Relaxed structures from a DFT study of Si2H6 adsorbed on 4H-SiC(0001), with one OH on each top Si atom

They can include metastable forms and reference structures, such as a clean host or a free molecule. Learned potentials proposed many of the starting structures, and made any amorphous part.

A slab (C48H30O12Si50), relaxed in r2SCAN+rVV10 with the first 36 atoms held:
140
Lattice="10.6518 0 0 -5.3259 9.2248 0 0 0 32" pbc="T T F"
H 0 0 5
H 5.326 0 5
H 2.663 1.538 5
H 7.989 1.538 5
H 0 3.075 5
H 5.326 3.075 5
H -2.663 4.613 5
H 2.663 4.613 5
H 0 6.15 5
H 5.326 6.15 5
H -2.663 7.688 5
H 2.663 7.688 5
C 0 0 6.098
C 5.326 0 6.098
C 2.663 1.537 6.098
C 7.989 1.537 6.098
C 0 3.075 6.098
C 5.326 3.075 6.098
C -2.663 4.612 6.098
C 2.663 4.612 6.098
C 0 6.15 6.098
C 5.326 6.15 6.098
C -2.663 7.687 6.098
C 2.663 7.687 6.098
Si 3.551 0 6.729
Si 8.877 0 6.729
Si 0.888 1.537 6.729
Si 6.213 1.537 6.729
Si -1.775 3.075 6.729
Si 3.551 3.075 6.729
Si 0.888 4.612 6.729
Si 6.213 4.612 6.729
Si -1.775 6.15 6.729
Si 3.551 6.15 6.729
Si -4.438 7.687 6.729
Si 0.888 7.687 6.729
C 3.551 0.001 8.617
C 8.877 0.001 8.617
C 0.888 1.536 8.617
C 6.214 1.536 8.617
C -1.775 3.076 8.617
C 3.551 3.076 8.617
C 0.888 4.611 8.617
C 6.214 4.611 8.617
C -1.775 6.151 8.617
C 3.551 6.151 8.617
C -4.438 7.686 8.617
C 0.888 7.686 8.617
Si 2.663 1.539 9.246
Si 7.989 1.539 9.246
Si 0 3.073 9.246
Si 5.326 3.073 9.246
Si -2.663 4.614 9.246
Si 2.663 4.614 9.245
Si 0 6.148 9.246
Si 5.326 6.148 9.246
Si -2.663 7.689 9.246
Si 2.663 7.689 9.246
Si -5.325 9.223 9.246
Si 0 9.223 9.246
C 2.663 1.542 11.129
C 7.989 1.542 11.129
C 0 3.071 11.13
C 5.326 3.07 11.129
C -2.663 4.617 11.129
C 2.663 4.617 11.128
C 0 6.145 11.129
C 5.326 6.145 11.128
C -2.662 7.692 11.129
C 2.663 7.692 11.129
C 0 9.22 11.129
C 5.326 9.22 11.128
Si 1.776 0.007 11.764
Si 7.102 0.007 11.764
Si 4.439 1.531 11.764
Si 9.764 1.531 11.764
Si 1.776 3.081 11.763
Si 7.102 3.081 11.764
Si -0.888 4.606 11.765
Si 4.438 4.605 11.762
Si -3.55 6.157 11.763
Si 1.776 6.156 11.763
Si -0.887 7.681 11.764
Si 4.438 7.681 11.763
C 1.781 0.017 13.655
C 7.107 0.018 13.656
C 4.444 1.52 13.655
C 9.77 1.519 13.654
C 1.782 3.092 13.654
C 7.107 3.092 13.656
C -0.883 4.595 13.659
C 4.444 4.594 13.653
C -3.545 6.168 13.654
C 1.782 6.167 13.654
C -0.881 7.67 13.655
C 4.444 7.671 13.654
Si 2.676 1.557 14.265
Si 8.002 1.558 14.265
Si 0.013 3.053 14.262
Si 5.338 3.055 14.265
Si -2.653 4.633 14.265
Si 2.675 4.632 14.264
Si 0.014 6.131 14.264
Si 5.336 6.13 14.26
Si -2.65 7.707 14.263
Si 2.675 7.707 14.264
Si -5.313 9.204 14.265
Si 0.013 9.205 14.265
O 2.78 1.633 15.913
O 8.111 1.637 15.913
O 0.122 2.972 15.91
O 5.441 2.981 15.913
O -2.569 4.715 15.917
O 2.78 4.709 15.912
O 0.126 6.058 15.912
O 5.437 6.051 15.908
O -2.54 7.783 15.911
O 2.78 7.784 15.912
O -5.209 9.126 15.913
O 0.117 9.129 15.914
H 1.981 2 16.325
H 7.317 2.008 16.331
H -0.673 2.606 16.327
H 4.644 2.612 16.325
H 1.983 5.078 16.324
H 7.275 5.087 16.308
H -0.661 5.682 16.336
H 4.64 5.682 16.32
H -3.338 8.143 16.33
H 1.982 8.15 16.325
H -0.68 8.764 16.328
H 4.645 8.758 16.325
H -0.519 4.386 18.191
H 6.824 6.475 18.206
H 8.097 3.241 18.799
H -1.834 7.526 19.075
Si -1.636 4.349 19.167
Si -2.778 6.393 19.252
H -1.064 4.058 20.507
H -3.434 6.529 20.578

A slab (C48H30O12Si50), relaxed in r2SCAN+rVV10 with the first 36 atoms held:
140
Lattice="10.6518 0 0 -5.3259 9.2248 0 0 0 32" pbc="T T F"
H 0 0 5
H 5.326 0 5
H 2.663 1.538 5
H 7.989 1.538 5
H 0 3.075 5
H 5.326 3.075 5
H -2.663 4.613 5
H 2.663 4.613 5
H 0 6.15 5
H 5.326 6.15 5
H -2.663 7.688 5
H 2.663 7.688 5
C 0 0 6.098
C 5.326 0 6.098
C 2.663 1.537 6.098
C 7.989 1.537 6.098
C 0 3.075 6.098
C 5.326 3.075 6.098
C -2.663 4.612 6.098
C 2.663 4.612 6.098
C 0 6.15 6.098
C 5.326 6.15 6.098
C -2.663 7.687 6.098
C 2.663 7.687 6.098
Si 3.551 0 6.729
Si 8.877 0 6.729
Si 0.888 1.537 6.729
Si 6.213 1.537 6.729
Si -1.775 3.075 6.729
Si 3.551 3.075 6.729
Si 0.888 4.612 6.729
Si 6.213 4.612 6.729
Si -1.775 6.15 6.729
Si 3.551 6.15 6.729
Si -4.438 7.687 6.729
Si 0.888 7.687 6.729
C 3.551 0.001 8.617
C 8.877 0.001 8.617
C 0.888 1.536 8.617
C 6.214 1.536 8.617
C -1.775 3.076 8.617
C 3.551 3.076 8.617
C 0.888 4.611 8.617
C 6.214 4.611 8.617
C -1.775 6.151 8.617
C 3.551 6.151 8.617
C -4.438 7.686 8.617
C 0.888 7.686 8.617
Si 2.663 1.539 9.246
Si 7.989 1.539 9.246
Si 0 3.073 9.246
Si 5.326 3.074 9.246
Si -2.663 4.614 9.246
Si 2.663 4.614 9.246
Si 0 6.148 9.246
Si 5.326 6.148 9.247
Si -2.663 7.689 9.246
Si 2.663 7.689 9.246
Si -5.326 9.223 9.246
Si 0 9.223 9.246
C 2.663 1.542 11.129
C 7.989 1.542 11.129
C 0 3.07 11.129
C 5.326 3.071 11.13
C -2.663 4.617 11.129
C 2.663 4.617 11.13
C 0 6.146 11.129
C 5.326 6.145 11.13
C -2.663 7.692 11.128
C 2.663 7.692 11.13
C 0 9.221 11.129
C 5.326 9.22 11.129
Si 1.775 0.006 11.763
Si 7.101 0.006 11.764
Si 4.439 1.531 11.764
Si 9.765 1.531 11.764
Si 1.776 3.081 11.764
Si 7.102 3.081 11.764
Si -0.888 4.606 11.764
Si 4.438 4.606 11.765
Si -3.55 6.156 11.764
Si 1.776 6.156 11.764
Si -0.888 7.682 11.763
Si 4.438 7.681 11.765
C 1.78 0.016 13.653
C 7.107 0.017 13.657
C 4.444 1.521 13.656
C 9.77 1.521 13.656
C 1.781 3.092 13.655
C 7.108 3.092 13.654
C -0.882 4.596 13.655
C 4.443 4.596 13.659
C -3.545 6.166 13.656
C 1.781 6.167 13.656
C -0.883 7.672 13.653
C 4.444 7.67 13.657
Si 2.674 1.555 14.262
Si 8.002 1.558 14.265
Si 0.013 3.056 14.265
Si 5.34 3.055 14.264
Si -2.65 4.632 14.265
Si 2.674 4.631 14.266
Si 0.011 6.132 14.26
Si 5.339 6.131 14.267
Si -2.651 7.707 14.264
Si 2.675 7.707 14.266
Si -5.313 9.205 14.265
Si 0.012 9.206 14.265
O 2.772 1.624 15.91
O 8.106 1.635 15.913
O 0.118 2.98 15.915
O 5.458 2.985 15.911
O -2.545 4.708 15.913
O 2.765 4.708 15.918
O 0.113 6.065 15.908
O 5.447 6.058 15.915
O -2.546 7.783 15.912
O 2.776 7.781 15.915
O -5.209 9.131 15.913
O 0.115 9.131 15.914
H 1.967 1.976 16.322
H 7.308 2.005 16.323
H -0.682 2.619 16.329
H 4.668 2.628 16.346
H 1.971 5.101 16.317
H 7.308 5.072 16.326
H -0.681 5.694 16.324
H 4.653 5.697 16.338
H -3.345 8.149 16.324
H 1.978 8.149 16.325
H -0.684 8.767 16.326
H 4.644 8.767 16.326
H 0.818 5.037 18.249
H 3.882 2.586 18.272
H 4.31 4.939 18.652
H 0.55 2.834 19.197
Si 3.597 3.739 19.161
Si 1.29 4.117 19.312
H 4.133 3.415 20.508
H 0.972 4.728 20.628
